Relaxed point defects in Ga4Sb3As (P-43m)

Each is one defect in a periodic cell, named by the atoms that it adds and removes. Nearby atoms may have rearranged, and its site needn't be the most stable one. Unless it was free, the lattice is the bulk crystal's, which may come from another functional.

One interstitial Co atom (As6CoGa24Sb18, charge +3, atomic moments summing to 2.1 μB), relaxed in r2SCAN+rVV10:
49
Lattice="-5.9928 -5.9928 5.9928 -5.9928 5.9928 5.9928 -5.9928 0 -11.9857" pbc="T T T"
Ga -7.457 1.433 -7.42
Sb -9.032 -3.013 -5.978
As -6.003 -0.01 -6.012
Sb -8.998 3.005 -6.001
Ga -10.613 -4.624 -4.596
Ga -4.584 1.439 -4.573
Ga -10.588 1.475 -4.589
Ga -7.445 -1.385 -4.545
Sb -11.991 -3.012 -3.008
Co -9.044 -2.989 -3.004
Sb -3.003 0.021 -3.025
Sb -9.001 0.073 -3.008
Sb -12.008 3.005 -3.007
Ga -4.557 -1.38 -1.451
Ga -10.55 -1.366 -1.447
Ga -13.422 1.449 -1.442
Ga -7.408 1.47 -1.424
Ga -10.562 4.545 -1.442
Sb -8.978 -3.014 -0.035
As -12.012 -0.003 0.002
As -5.986 0.025 -0.007
Sb -8.994 3 -0.013
Ga -13.428 -1.449 1.435
Ga -7.412 -1.389 1.426
Ga -1.484 -1.437 1.432
Ga -10.537 1.433 1.402
Ga -4.558 1.467 1.444
Ga -7.45 4.565 1.436
Sb -11.98 -2.992 2.99
Sb -5.997 -3 2.989
Sb -14.994 -0.01 2.989
Sb -8.999 0.006 2.976
Sb -3.005 0.006 2.993
Sb -11.986 2.983 2.984
Sb -5.997 3.005 2.984
Ga -7.457 -4.521 4.538
Ga -10.524 -1.43 4.543
Ga -7.447 1.472 4.521
Ga -4.594 -1.381 4.551
Ga -13.376 1.391 4.564
As -6.049 5.961 5.949
Sb -8.98 -2.995 6.01
As -11.96 -0.025 6.008
As -6.023 0.034 5.976
Sb -9.021 2.994 5.952
Ga -7.439 -1.378 7.425
Ga -10.543 1.468 7.424
Sb -9.002 0.023 8.993
Ga -10.542 -1.427 10.527

One interstitial Co atom (As6CoGa24Sb18, charge +1, atomic moments summing to 2 μB), relaxed in r2SCAN+rVV10:
49
Lattice="-5.9928 -5.9928 5.9928 -5.9928 5.9928 5.9928 -5.9928 0 -11.9857" pbc="T T T"
Ga -7.463 1.438 -7.425
Sb -9.008 -2.992 -6.009
As -6.01 0.002 -5.999
Sb -9.006 3.009 -5.997
Ga -10.583 -4.55 -4.574
Ga -7.445 -1.435 -4.557
Ga -4.576 1.444 -4.556
Ga -10.576 1.455 -4.576
Sb -12.021 -2.991 -3.003
Co -8.996 -3.036 -2.978
Sb -8.999 0.027 -3.007
Sb -3.004 0.015 -3.014
Sb -11.999 3.01 -3.007
Ga -10.553 -1.433 -1.455
Ga -13.427 1.443 -1.459
Ga -4.553 -1.41 -1.445
Ga -7.425 1.456 -1.438
Ga -10.565 4.556 -1.443
Sb -8.99 -2.992 -0.002
As -11.994 0.002 -0.016
As -5.989 0.021 -0.005
As -0.027 0.002 -0.016
Sb -8.995 3.01 -0.017
Ga -13.429 -1.438 1.424
Ga -7.424 -1.413 1.428
Ga -1.466 -1.436 1.438
Ga -10.539 1.439 1.409
Ga -4.554 1.467 1.445
Ga -7.449 4.56 1.433
Sb -11.994 -2.981 2.989
Sb -6.003 -2.986 2.986
Sb -14.995 0.007 2.984
Sb -8.999 0.008 2.978
Sb -3.011 0.008 2.992
Sb -11.972 3.003 2.981
Sb -6.001 3.016 2.987
Ga -7.453 -4.526 4.537
Ga -10.539 -1.435 4.537
Ga -4.58 -1.415 4.544
Ga -7.453 1.467 4.522
Ga -13.409 1.44 4.551
Sb -8.996 -2.984 5.99
As -11.983 0.002 5.987
As -6.019 0.023 5.973
Sb -9.002 3.009 5.974
Ga -7.452 -1.41 7.414
Ga -10.547 1.468 7.425
Sb -9.003 0.014 8.982
Ga -10.55 -1.43 10.533

One interstitial Co atom (As6CoGa24Sb18, charge -1, atomic moments summing to 2 μB), loosely relaxed in r2SCAN+rVV10:
49
Lattice="-5.9928 -5.9928 5.9928 -5.9928 5.9928 5.9928 -5.9928 0 -11.9857" pbc="T T T"
Sb -8.97 -0.017 -8.98
Ga -7.396 1.522 -7.503
Ga -10.55 -1.434 -7.396
As -5.925 0.133 -6.083
Sb -8.956 2.999 -5.963
Sb -9.048 -2.969 -5.864
Ga -10.707 -4.703 -4.701
Ga -7.329 -1.329 -4.663
Ga -13.353 -1.431 -4.519
Ga -10.528 1.429 -4.525
Sb -11.845 -2.979 -3.021
Co -8.994 -2.979 -2.989
Sb -6.118 -2.973 -2.968
Sb -8.989 -0.075 -2.991
Sb -3.041 -0.007 -3.05
Sb -11.987 3.01 -2.983
Sb -14.934 -0.009 -2.944
Ga -4.616 -1.425 -1.466
Ga -7.446 1.431 -1.463
Ga -10.511 4.625 -1.488
Ga -13.477 1.539 -1.367
Ga -10.653 -1.323 -1.314
Sb -8.931 -2.969 -0.118
As -5.978 0.032 0.001
Sb -9.015 3 -0.023
As -12.059 0.147 0.103
Ga -10.497 -4.458 1.371
Ga -7.421 -1.435 1.41
Ga -4.521 1.425 1.444
Ga -13.457 -1.366 1.494
Ga -10.573 1.522 1.515
Ga -7.452 4.473 1.483
Sb -11.982 -2.982 2.986
Sb -5.99 -3.015 2.998
Sb -9.001 -0.018 2.99
Sb -14.986 0.148 2.995
Sb -5.991 2.928 2.996
Ga -7.456 -4.615 4.502
Ga -4.523 4.466 4.509
Ga -10.464 -1.531 4.575
Ga -7.46 1.43 4.553
Ga -13.275 1.298 4.694
As -6.106 5.8 5.856
Sb -8.902 -3.04 6.028
As -6.003 0.031 5.994
Sb -9.076 2.957 5.964
As -11.872 -0.185 6.119
Ga -7.507 4.463 7.413
Ga -10.52 1.377 7.484

One interstitial Co atom (As6CoGa24Sb18, atomic moments summing to 2.5 μB), relaxed in r2SCAN+rVV10:
49
Lattice="-5.9928 -5.9928 5.9928 -5.9928 5.9928 5.9928 -5.9928 0 -11.9857" pbc="T T T"
Ga -7.436 1.47 -7.461
Sb -9.025 -2.977 -5.975
As -5.988 0.051 -6.031
Sb -8.986 3.008 -5.994
Ga -10.611 -4.585 -4.61
Ga -7.421 -1.403 -4.59
Ga -10.559 1.454 -4.565
Ga -4.555 1.474 -4.58
Sb -11.968 -2.978 -3.018
Co -9.001 -3.004 -2.987
Sb -6.029 -2.978 -3.001
Sb -14.982 0.005 -2.991
Sb -9 0.001 -3.004
Sb -3.016 0.01 -3.026
Sb -12 3.014 -3.005
Ga -4.584 -1.406 -1.455
Ga -10.554 4.582 -1.46
Ga -10.581 -1.402 -1.416
Ga -13.45 1.479 -1.435
Ga -7.439 1.455 -1.448
Sb -8.976 -2.98 -0.034
As -5.989 0.035 -0.004
As -12.019 0.058 0.018
Sb -9.011 3.009 -0.017
Ga -13.436 -1.41 1.442
Ga -7.426 -1.413 1.422
Ga -10.562 1.467 1.445
Ga -4.544 1.46 1.442
Ga -7.45 4.532 1.448
Sb -11.992 -2.98 2.986
Sb -6.003 -2.993 2.987
Sb -14.996 0.047 2.984
Sb -9.006 0.002 2.982
Sb -3 0.002 2.988
Sb -6.001 2.991 2.986
Ga -7.45 -4.561 4.526
Ga -7.463 1.465 4.527
Ga -4.552 4.529 4.528
Ga -10.519 -1.465 4.552
Ga -4.578 -1.412 4.551
Ga -13.384 1.41 4.584
As -6.041 5.931 5.938
Sb -8.964 -2.999 5.996
As -11.96 -0.058 6.024
As -6.017 0.036 5.973
Sb -9.042 2.994 5.966
Ga -7.422 -1.409 7.421
Ga -10.548 1.43 7.441
Ga -7.481 4.524 7.41

One interstitial Co atom (As6CoGa24Sb18, charge +2, atomic moments summing to 2.7 μB), relaxed in r2SCAN+rVV10:
49
Lattice="-5.9928 -5.9928 5.9928 -5.9928 5.9928 5.9928 -5.9928 0 -11.9857" pbc="T T T"
Ga -7.456 1.432 -7.423
Sb -9.017 -3.001 -6.004
As -5.998 -0.001 -6.01
Sb -9 3.009 -5.999
Ga -10.589 -4.597 -4.59
Ga -7.443 -1.409 -4.561
Ga -4.58 1.437 -4.554
Ga -10.581 1.459 -4.588
Sb -11.996 -2.997 -3.005
Co -9.031 -2.979 -2.998
Sb -9.001 0.048 -3.006
Sb -3.002 0.016 -3.018
Sb -11.999 3.009 -3.012
Ga -13.421 1.437 -1.463
Ga -10.559 -1.388 -1.436
Ga -4.559 -1.391 -1.443
Ga -7.417 1.46 -1.427
Ga -10.565 4.537 -1.441
Sb -8.988 -3.001 -0.017
As -12.014 0.004 0.004
As -5.988 0.029 -0.001
As -0.044 -0.011 -0.034
Sb -8.997 3.007 -0.012
Ga -13.429 -1.458 1.433
Ga -7.419 -1.402 1.428
Ga -1.472 -1.442 1.433
Ga -10.54 1.434 1.409
Ga -4.554 1.471 1.45
Ga -7.45 4.556 1.435
Sb -11.988 -2.984 2.995
Sb -6.001 -2.99 2.984
Sb -14.995 -0.009 2.989
Sb -9.004 0.005 2.978
Sb -3.001 0.009 2.987
Sb -11.987 2.995 2.989
Sb -6.001 3.017 2.986
Ga -7.458 -4.519 4.535
Ga -10.535 -1.435 4.543
Ga -4.585 -1.398 4.537
Ga -7.452 1.468 4.516
Ga -13.397 1.401 4.559
Sb -8.987 -2.984 6.003
As -11.969 -0.009 6.006
As -6.018 0.03 5.968
Sb -9.01 3.006 5.958
Ga -7.44 -1.394 7.416
Ga -10.538 1.471 7.426
Sb -9.003 0.013 8.987
Ga -10.547 -1.434 10.532
